Relaxed structures: P63/mmc Re(10-11) on P-3c1 Mg4Ta2O9(0001)

5 cells of Re(10-11) on 3 of Mg4Ta2O9(0001), with [11-2-3] along [11-20]; the film is strained by +3.3% and −4.5% in the plane and +1.0% along its normal. The learned potential PET-MAD placed the film on the substrate, for up to three pairs of terminations. DFT then relaxed up to 6 Å on each side of the interface, with the rest of the substrate held and the rest of the film rigid, and the same atoms of each slab alone.

The interface (Mg36O81Re60Ta18), relaxed in r2SCAN+rVV10:
195
Lattice="5.1353 0 0 -2.5676 13.3419 0 0 0 46.08" pbc="T T F"
Mg 0 2.961 6.879
Mg 2.567 7.409 6.879
Mg 0 11.856 6.879
O 1.677 0.121 7.266
O 4.188 1.387 7.263
O 1.836 2.927 7.266
O 4.245 4.568 7.266
O 1.62 5.834 7.263
O -0.732 7.375 7.266
O 1.677 9.015 7.266
O -0.947 10.281 7.263
O 1.836 11.822 7.266
Ta 2.567 4.443 8.096
Ta -0.001 8.89 8.096
Ta 2.567 13.338 8.096
Mg 2.567 1.479 8.628
Mg -0.001 5.926 8.628
Mg 2.567 10.374 8.628
O 0.746 1.298 9.582
O 3.316 3.148 9.585
O 1.068 4.444 9.583
O 3.314 5.745 9.582
O 0.749 7.596 9.585
O -1.5 8.892 9.583
O 0.746 10.193 9.582
O -1.819 12.043 9.585
O 1.068 13.339 9.583
Mg -0.001 2.964 10.451
Mg 2.567 7.412 10.451
Mg -0.001 11.859 10.451
Ta 0 0 11.077
Ta 2.568 4.447 11.077
Ta 0 8.894 11.077
O 4.387 1.55 11.897
O 1.6 3.025 11.897
O 4.284 4.32 11.897
O 1.819 5.997 11.897
O -0.968 7.472 11.897
O 1.716 8.768 11.897
O -0.748 10.444 11.897
O 1.6 11.919 11.897
O -0.851 13.215 11.897
Mg 2.568 1.482 12.85
Mg 0 5.93 12.85
Mg 2.568 10.377 12.85
Mg 0 2.965 13.301
Mg 2.568 7.412 13.301
Mg 0 11.859 13.301
O 3.419 0.127 14.254
O 0.968 1.423 14.254
O 3.316 2.897 14.254
O 0.851 4.574 14.254
O 3.536 5.87 14.254
O 0.748 7.345 14.254
O -1.716 9.021 14.254
O 0.968 10.317 14.254
O -1.82 11.792 14.254
Ta 0 0 15.064
Ta 2.568 4.447 15.064
Ta 0 8.895 15.064
Mg 2.568 1.482 15.733
Mg 0 5.93 15.733
Mg 2.568 10.377 15.733
O 1.486 0 16.565
O 4.392 1.287 16.565
O 1.825 3.161 16.565
O 4.053 4.447 16.565
O 1.825 5.734 16.565
O -0.743 7.608 16.565
O 1.486 8.895 16.565
O -0.743 10.181 16.565
O 1.825 12.055 16.565
Mg 0 2.965 17.398
Mg 2.568 7.412 17.398
Mg 0 11.859 17.398
Ta 0 0 18.067
Ta 2.568 4.447 18.067
Ta 0 8.895 18.067
O 0.748 1.55 18.877
O 3.536 3.025 18.877
O 0.851 4.32 18.877
O 3.316 5.997 18.877
O 0.968 7.472 18.877
O 3.419 8.768 18.877
O 0.748 10.444 18.877
O -1.6 11.919 18.877
O 0.851 13.215 18.877
Mg 2.568 1.482 19.83
Mg 0 5.93 19.83
Mg 2.568 10.377 19.83
Mg 0 2.965 20.281
Mg 2.568 7.412 20.281
Mg 0 11.859 20.281
O 1.716 0.127 21.234
O 4.167 1.423 21.234
O 1.819 2.897 21.234
O -0.851 4.574 21.234
O 1.6 5.87 21.234
O -0.748 7.345 21.234
O 1.716 9.021 21.234
O -0.968 10.317 21.234
O 1.819 11.792 21.234
Ta 0.002 0.006 22.049
Ta 0 8.897 22.034
Ta 2.565 4.439 22.061
Mg 2.576 1.463 22.682
Mg -0.02 5.932 22.704
Mg 2.574 10.398 22.684
O 3.681 0.014 23.545
O 0.772 1.307 23.543
O -1.541 8.884 23.494
O 0.766 10.15 23.549
O -1.748 12.064 23.493
O 3.273 3.133 23.588
O 1.051 4.452 23.595
O 3.279 5.738 23.577
O 0.733 7.593 23.569
Mg -0.013 2.931 24.52
Mg 2.511 7.415 24.46
Mg 0.069 11.866 24.47
Ta -0.098 8.925 25.004
Ta -2.458 13.283 25.029
Ta 2.522 4.455 25.079
O -1.091 7.518 25.716
O -0.842 10.47 25.701
O 1.689 11.867 25.721
O 4.231 4.28 25.829
O -0.768 13.237 25.84
O 4.56 1.473 25.885
O 1.624 3.067 25.989
O 1.774 5.923 26.044
O 1.453 8.719 26.135
Mg 2.723 1.517 26.244
Mg -0.164 5.972 26.336
Mg 2.545 10.348 26.507
Re 0.986 8.604 28.296
Re 1.772 3.092 28.413
Re 1.716 5.853 28.394
Re 2.078 0.253 28.554
Re 0.002 11.046 28.566
Re 4.646 1.327 28.676
Re 4.307 4.024 28.655
Re -0.999 6.653 28.882
Re 2.534 11.932 28.864
Re -1.735 9.144 28.955
Re 2.003 7.406 30.54
Re 3.041 2.112 30.551
Re 2.591 4.749 30.55
Re 1.568 10.111 30.588
Re 0.957 12.816 30.623
Re 0.54 2.876 30.667
Re 1.008 0.228 30.829
Re 0.064 5.506 30.843
Re -0.989 10.897 30.89
Re -0.378 8.241 30.962
Re 4.37 1.069 32.708
Re 3.96 3.706 32.678
Re 3.452 6.404 32.667
Re 2.878 9.051 32.705
Re 2.34 11.749 32.708
Re 1.832 1.843 32.973
Re 1.427 4.496 32.976
Re 0.921 7.157 33.026
Re 0.361 9.849 33.028
Re -0.207 12.519 33.015
Re 0.674 0.05 34.816
Re 0.161 2.718 34.816
Re -0.353 5.387 34.816
Re -0.866 8.055 34.816
Re -1.38 10.723 34.816
Re 3.272 0.798 35.134
Re 2.758 3.467 35.134
Re 2.245 6.135 35.134
Re 1.731 8.803 35.134
Re 1.218 11.472 35.134
Re 1.484 1.631 36.999
Re 0.97 4.299 36.999
Re 0.457 6.967 36.999
Re -0.057 9.636 36.999
Re -0.57 12.304 36.999
Re 4.099 2.408 37.248
Re 3.586 5.076 37.248
Re 3.072 7.745 37.248
Re 2.559 10.413 37.248
Re 2.045 13.082 37.248
Re 2.863 0.515 39.053
Re 2.35 3.183 39.053
Re 1.836 5.851 39.053
Re 1.323 8.52 39.053
Re 0.809 11.188 39.053
Re 0.255 1.49 39.297
Re -0.259 4.158 39.297
Re -0.772 6.826 39.297
Re -1.286 9.495 39.297
Re -1.799 12.163 39.297

The strained slab of P63/mmc Re(10-11) alone (Re60), relaxed in r2SCAN+rVV10:
60
Lattice="5.1353 0 0 -2.5676 13.3419 0 0 0 24" pbc="T T F"
Re 2.256 0.373 6.6
Re 1.742 3.041 6.6
Re 1.229 5.71 6.6
Re 0.715 8.378 6.6
Re 0.202 11.046 6.6
Re 4.779 1.329 6.865
Re 4.266 3.998 6.865
Re 3.752 6.666 6.865
Re 3.239 9.334 6.865
Re 2.725 12.003 6.865
Re 3.068 2.088 8.681
Re 2.555 4.756 8.681
Re 2.041 7.424 8.681
Re 1.528 10.093 8.681
Re 1.014 12.761 8.681
Re 1.091 0.203 8.905
Re 0.577 2.872 8.905
Re 0.064 5.54 8.905
Re -0.45 8.208 8.905
Re -0.963 10.877 8.905
Re 4.412 1.051 10.778
Re 3.899 3.72 10.778
Re 3.385 6.388 10.778
Re 2.872 9.056 10.778
Re 2.358 11.725 10.778
Re 1.873 1.823 11.085
Re 1.36 4.491 11.085
Re 0.846 7.159 11.085
Re 0.333 9.828 11.085
Re -0.18 12.496 11.085
Re 0.653 0.037 12.896
Re 0.14 2.706 12.896
Re -0.374 5.374 12.896
Re -0.888 8.042 12.896
Re -1.401 10.711 12.896
Re 3.251 0.785 13.214
Re 2.737 3.454 13.214
Re 2.223 6.122 13.214
Re 1.71 8.79 13.214
Re 1.196 11.459 13.214
Re 1.463 1.618 15.079
Re 0.949 4.286 15.079
Re 0.435 6.955 15.079
Re -0.078 9.623 15.079
Re -0.592 12.291 15.079
Re 4.078 2.395 15.329
Re 3.565 5.064 15.329
Re 3.051 7.732 15.329
Re 2.538 10.4 15.329
Re 2.024 13.069 15.329
Re 2.842 0.502 17.134
Re 2.328 3.17 17.134
Re 1.815 5.839 17.134
Re 1.301 8.507 17.134
Re 0.788 11.175 17.134
Re 0.234 1.477 17.378
Re -0.28 4.145 17.378
Re -0.793 6.813 17.378
Re -1.307 9.482 17.378
Re -1.82 12.15 17.378
